Relaxed structures from a DFT study of Se on C's site in C (Fd-3m)

They can include metastable forms, forms that only their symmetry keeps from distorting, and reference structures, such as a clean host or a free molecule. Many lattices were held, and may come from another functional. Learned potentials proposed many of the starting structures, and made any amorphous part.

A supercell with the defect (215 C and 1 Se atoms), relaxed in r2SCAN:
216
Lattice="0 0 10.6793 0 -10.6793 0 10.6793 0 0" pbc="T T T"
C 2.062 -4.73 0.174
C 0.438 -10.243 0.443
C 4.005 -10.238 0.445
C 7.563 -10.233 0.445
C 2.216 -8.474 0.45
C 9.338 -8.461 0.444
C 0.432 -6.681 0.439
C 4.059 -6.73 0.39
C 7.568 -6.675 0.445
C 5.804 -4.886 0.45
C 9.342 -4.894 0.437
C 0.41 -3.079 0.42
C 4.011 -3.101 0.438
C 7.573 -3.108 0.443
C 2.225 -1.332 0.437
C 5.792 -1.328 0.444
C 9.336 -1.327 0.441
C 5.791 -8.461 0.451
C 3.112 -9.357 1.338
C 10.21 -9.371 1.337
C 6.677 -9.347 1.337
C 4.905 -7.575 1.346
C 8.454 -7.569 1.335
C 6.687 -5.782 1.338
C 10.229 -5.793 1.326
C 1.298 -3.967 1.28
C 8.46 -4.003 1.332
C 3.124 -2.219 1.326
C 6.701 -2.2 1.336
C 10.221 -2.212 1.324
C 1.333 -0.451 1.332
C 4.899 -0.444 1.335
C 8.452 -0.442 1.334
C 1.284 -7.646 1.355
C 4.975 -3.953 1.354
Se 2.971 -5.642 1.477
C 2.221 -10.248 2.229
C 5.789 -10.236 2.227
C 9.335 -10.248 2.224
C 0.4 -8.505 2.227
C 4 -8.475 2.234
C 7.567 -8.459 2.227
C 5.804 -6.67 2.234
C 9.342 -6.683 2.225
C 0.452 -4.915 2.205
C 7.578 -4.891 2.228
C 2.245 -3.121 2.204
C 5.835 -3.07 2.227
C 9.351 -3.116 2.219
C 0.446 -1.341 2.219
C 4.013 -1.332 2.225
C 7.578 -1.326 2.224
C 2.062 -6.945 2.39
C 4.272 -4.732 2.387
C 1.323 -9.374 3.127
C 4.898 -9.352 3.12
C 8.451 -9.352 3.118
C 6.682 -7.568 3.12
C 10.216 -7.584 3.123
C 8.46 -5.788 3.116
C 6.704 -3.993 3.127
C 10.245 -4.014 3.105
C 1.344 -2.235 3.105
C 4.914 -2.206 3.123
C 8.465 -2.224 3.114
C 3.118 -0.451 3.116
C 10.234 -0.455 3.114
C 6.682 -0.442 3.118
C 3.095 -7.646 3.167
C 1.298 -5.84 3.153
C 4.975 -5.765 3.166
C 3.169 -3.968 3.152
C 0.441 -10.253 4.009
C 4.007 -10.243 4.012
C 7.566 -10.236 4.007
C 5.787 -8.457 4.007
C 9.336 -8.466 4.009
C 0.41 -6.7 4.04
C 4.011 -6.681 4.019
C 7.573 -6.677 4.012
C 2.245 -4.915 3.998
C 5.835 -4.893 4.05
C 9.351 -4.901 4.003
C 0.456 -3.126 3.994
C 4.029 -3.08 4.04
C 7.583 -3.111 4.009
C 2.231 -1.341 4.003
C 5.796 -1.327 4.009
C 9.35 -1.341 4.003
C 2.223 -8.505 4.051
C 3.113 -9.371 4.92
C 10.232 -9.354 4.897
C 6.676 -9.346 4.898
C 1.327 -7.584 4.914
C 4.899 -7.569 4.901
C 8.453 -7.57 4.9
C 3.124 -5.793 4.9
C 6.701 -5.783 4.919
C 10.221 -5.796 4.908
C 1.344 -4.014 4.884
C 4.914 -3.997 4.913
C 8.465 -4.005 4.895
C 3.126 -2.212 4.907
C 6.684 -2.222 4.897
C 10.241 -2.231 4.888
C 1.335 -0.456 4.895
C 4.901 -0.444 4.9
C 8.457 -0.448 4.895
C 2.226 -10.248 5.794
C 5.787 -10.233 5.788
C 9.344 -10.239 5.785
C 0.44 -8.466 5.793
C 4.006 -8.462 5.792
C 7.563 -8.457 5.788
C 2.225 -6.683 5.787
C 5.792 -6.676 5.791
C 9.336 -6.679 5.793
C 0.446 -4.901 5.779
C 4.013 -4.895 5.787
C 7.578 -4.896 5.794
C 2.231 -3.116 5.778
C 5.796 -3.11 5.793
C 9.35 -3.117 5.779
C 0.447 -1.341 5.779
C 4.009 -1.327 5.793
C 7.569 -1.334 5.785
C 1.332 -9.353 6.678
C 4.896 -9.344 6.679
C 8.453 -9.347 6.676
C 3.115 -7.569 6.676
C 6.674 -7.566 6.679
C 10.229 -7.57 6.676
C 1.333 -5.788 6.669
C 4.899 -5.785 6.676
C 8.452 -5.785 6.677
C 3.118 -4.003 6.669
C 6.682 -4.002 6.678
C 10.234 -4.005 6.664
C 1.335 -2.224 6.664
C 4.901 -2.22 6.676
C 8.457 -2.225 6.671
C 3.115 -0.442 6.677
C 6.677 -0.444 6.676
C 10.234 -0.448 6.671
C 0.441 -3.11 7.546
C 0.443 -10.236 7.563
C 4.005 -10.233 7.566
C 7.564 -10.234 7.565
C 2.222 -8.459 7.563
C 5.784 -8.454 7.568
C 9.341 -8.457 7.566
C 0.438 -6.677 7.556
C 4.005 -6.675 7.561
C 7.563 -6.674 7.566
C 2.221 -4.891 7.551
C 5.789 -4.892 7.562
C 9.335 -4.896 7.551
C 4.007 -3.108 7.556
C 7.566 -3.113 7.563
C 2.226 -1.325 7.55
C 5.787 -1.332 7.566
C 9.344 -1.334 7.56
C 1.33 -7.568 8.447
C 3.112 -5.782 8.442
C 10.21 -5.783 8.428
C 1.323 -3.993 8.425
C 4.898 -4 8.447
C 8.451 -4.002 8.446
C 3.113 -2.2 8.427
C 10.232 -2.222 8.445
C 1.332 -0.442 8.446
C 3.112 -9.347 8.452
C 6.673 -9.343 8.456
C 10.231 -9.346 8.453
C 4.892 -7.562 8.455
C 8.45 -7.566 8.455
C 6.677 -5.782 8.452
C 6.676 -2.221 8.453
C 4.896 -0.44 8.455
C 8.453 -0.444 8.452
C 2.222 -10.236 9.34
C 5.784 -10.231 9.345
C 9.341 -10.233 9.342
C 0.442 -8.457 9.342
C 3.998 -8.461 9.338
C 7.561 -8.454 9.345
C 2.216 -6.67 9.325
C 5.791 -6.668 9.338
C 9.338 -6.676 9.338
C 0.4 -4.893 9.294
C 4 -4.885 9.324
C 7.567 -4.892 9.34
C 2.223 -3.069 9.294
C 5.787 -3.112 9.342
C 9.336 -3.11 9.333
C 0.44 -1.327 9.333
C 4.006 -1.328 9.337
C 7.563 -1.332 9.342
C 1.33 -9.352 10.231
C 4.892 -9.344 10.237
C 8.45 -9.344 10.233
C 3.103 -7.575 10.224
C 6.674 -7.562 10.237
C 10.228 -7.569 10.23
C 1.284 -5.765 10.153
C 4.905 -5.773 10.224
C 8.453 -5.785 10.23
C 3.095 -3.953 10.153
C 6.682 -4 10.231
C 10.216 -3.997 10.215
C 1.327 -2.206 10.214
C 4.899 -2.219 10.23
C 8.453 -2.22 10.228
C 3.115 -0.444 10.23
C 6.674 -0.44 10.233
C 10.229 -0.443 10.228

A supercell with the defect (215 C and 1 Se atoms, charge +2), relaxed in r2SCAN:
216
Lattice="0 0 10.6793 0 -10.6793 0 10.6793 0 0" pbc="T T T"
C 4.142 -6.812 0.307
C 2.088 -4.758 0.309
C 0.441 -10.238 0.444
C 4.008 -10.241 0.442
C 7.571 -10.241 0.443
C 2.224 -8.473 0.444
C 5.814 -8.484 0.438
C 9.341 -8.459 0.444
C 0.427 -6.675 0.444
C 7.571 -6.678 0.442
C 5.803 -4.894 0.444
C 9.338 -4.892 0.442
C 0.416 -3.086 0.439
C 4.006 -3.097 0.444
C 7.568 -3.11 0.444
C 2.222 -1.329 0.442
C 5.789 -1.331 0.444
C 9.339 -1.329 0.443
C 3.115 -9.357 1.335
C 6.688 -9.358 1.335
C 10.221 -9.358 1.335
C 1.29 -7.61 1.338
C 4.94 -7.61 1.332
C 8.455 -7.568 1.335
Se 3.116 -5.785 1.334
C 6.687 -5.785 1.335
C 10.222 -5.785 1.335
C 1.289 -3.959 1.333
C 4.94 -3.959 1.338
C 8.454 -4.002 1.335
C 3.115 -2.213 1.335
C 6.688 -2.211 1.335
C 10.221 -2.211 1.335
C 1.332 -0.445 1.335
C 4.898 -0.445 1.335
C 8.455 -0.445 1.335
C 2.222 -10.241 2.227
C 5.789 -10.238 2.225
C 9.339 -10.24 2.226
C 0.416 -8.484 2.231
C 4.006 -8.473 2.225
C 7.569 -8.459 2.225
C 5.803 -6.676 2.225
C 9.338 -6.678 2.228
C 0.426 -4.894 2.226
C 7.571 -4.892 2.227
C 2.224 -3.096 2.226
C 5.814 -3.086 2.231
C 9.341 -3.11 2.225
C 0.441 -1.331 2.225
C 4.008 -1.329 2.228
C 7.57 -1.329 2.226
C 2.088 -6.81 2.361
C 4.14 -4.758 2.361
C 1.328 -9.359 3.121
C 4.899 -9.351 3.119
C 8.453 -9.348 3.117
C 6.681 -7.569 3.119
C 10.22 -7.571 3.122
C 8.454 -5.785 3.118
C 6.689 -3.998 3.121
C 10.227 -4 3.119
C 1.33 -2.218 3.119
C 4.901 -2.211 3.121
C 8.456 -2.221 3.117
C 3.115 -0.445 3.118
C 6.678 -0.444 3.117
C 10.231 -0.446 3.117
C 3.112 -7.61 3.16
C 1.289 -5.787 3.16
C 4.94 -5.782 3.16
C 3.117 -3.959 3.16
C 0.44 -10.24 4.009
C 4.006 -10.238 4.009
C 7.565 -10.235 4.006
C 2.219 -8.484 4.034
C 5.787 -8.456 4.006
C 9.339 -8.46 4.009
C 0.416 -6.681 4.034
C 4.006 -6.675 4.023
C 7.568 -6.675 4.009
C 2.224 -4.894 4.023
C 5.814 -4.889 4.034
C 9.341 -4.894 4.009
C 0.443 -3.113 4.007
C 4.011 -3.086 4.034
C 7.571 -3.11 4.009
C 2.224 -1.331 4.009
C 5.79 -1.329 4.01
C 9.344 -1.335 4.006
C 3.114 -9.358 4.908
C 6.676 -9.346 4.896
C 10.231 -9.347 4.898
C 1.328 -7.571 4.909
C 4.899 -7.569 4.901
C 8.453 -7.567 4.898
C 3.115 -5.784 4.907
C 6.688 -5.784 4.908
C 10.221 -5.785 4.908
C 1.33 -4 4.902
C 4.901 -3.998 4.909
C 8.456 -4.002 4.898
C 3.115 -2.211 4.908
C 6.677 -2.222 4.898
C 10.233 -2.223 4.896
C 1.332 -0.446 4.898
C 4.897 -0.444 4.898
C 8.454 -0.445 4.896
C 2.224 -10.24 5.79
C 5.787 -10.235 5.785
C 9.343 -10.236 5.786
C 0.44 -8.46 5.79
C 4.006 -8.459 5.788
C 7.565 -8.457 5.785
C 2.222 -6.678 5.791
C 5.789 -6.675 5.788
C 9.339 -6.676 5.79
C 0.441 -4.894 5.788
C 4.008 -4.892 5.791
C 7.57 -4.894 5.79
C 2.224 -3.11 5.788
C 5.79 -3.11 5.791
C 9.344 -3.113 5.785
C 0.443 -1.335 5.785
C 4.006 -1.329 5.79
C 7.566 -1.334 5.786
C 1.332 -9.348 6.676
C 4.897 -9.348 6.673
C 8.455 -9.346 6.675
C 3.115 -7.568 6.675
C 6.678 -7.567 6.673
C 10.231 -7.567 6.676
C 1.332 -5.785 6.675
C 4.898 -5.785 6.675
C 8.455 -5.784 6.675
C 3.115 -4.002 6.675
C 6.678 -4.002 6.676
C 10.231 -4.002 6.673
C 1.332 -2.221 6.673
C 4.897 -2.221 6.676
C 8.454 -2.223 6.675
C 3.115 -0.445 6.675
C 6.676 -0.445 6.675
C 10.233 -0.445 6.675
C 0.443 -10.235 7.564
C 4.006 -10.24 7.558
C 7.566 -10.236 7.563
C 2.224 -8.459 7.561
C 5.79 -8.46 7.558
C 9.344 -8.457 7.564
C 0.441 -6.675 7.561
C 4.008 -6.678 7.558
C 7.571 -6.676 7.558
C 2.222 -4.892 7.558
C 5.789 -4.894 7.561
C 9.339 -4.894 7.559
C 0.44 -3.11 7.558
C 4.006 -3.111 7.561
C 7.565 -3.113 7.564
C 2.224 -1.329 7.559
C 5.787 -1.335 7.564
C 9.343 -1.334 7.563
C 3.115 -9.358 8.441
C 1.331 -7.569 8.448
C 4.902 -7.571 8.44
C 3.115 -5.785 8.442
C 6.688 -5.785 8.441
C 10.221 -5.784 8.441
C 1.328 -3.998 8.44
C 4.899 -4 8.448
C 3.114 -2.211 8.441
C 6.678 -9.347 8.451
C 10.233 -9.346 8.453
C 8.456 -7.567 8.451
C 8.453 -4.002 8.451
C 6.676 -2.223 8.453
C 10.231 -2.222 8.452
C 1.332 -0.444 8.451
C 4.897 -0.446 8.451
C 8.455 -0.445 8.453
C 2.224 -10.238 9.34
C 5.79 -10.241 9.339
C 9.344 -10.235 9.342
C 0.443 -8.457 9.342
C 4.012 -8.484 9.315
C 7.571 -8.46 9.339
C 2.224 -6.676 9.326
C 5.814 -6.681 9.315
C 9.341 -6.676 9.34
C 0.416 -4.889 9.315
C 4.006 -4.894 9.326
C 7.569 -4.894 9.34
C 2.219 -3.086 9.315
C 5.787 -3.113 9.342
C 9.339 -3.11 9.339
C 0.44 -1.329 9.339
C 4.006 -1.331 9.34
C 7.565 -1.335 9.342
C 1.331 -9.351 10.23
C 4.902 -9.359 10.227
C 8.456 -9.348 10.232
C 3.118 -7.61 10.189
C 6.689 -7.571 10.227
C 10.227 -7.569 10.23
C 1.29 -5.782 10.189
C 4.94 -5.788 10.189
C 8.455 -5.785 10.231
C 3.112 -3.959 10.189
C 6.681 -4 10.23
C 10.22 -3.998 10.228
C 1.328 -2.211 10.228
C 4.899 -2.218 10.23
C 8.453 -2.221 10.232
C 3.115 -0.445 10.231
C 6.678 -0.446 10.232
C 10.231 -0.444 10.232
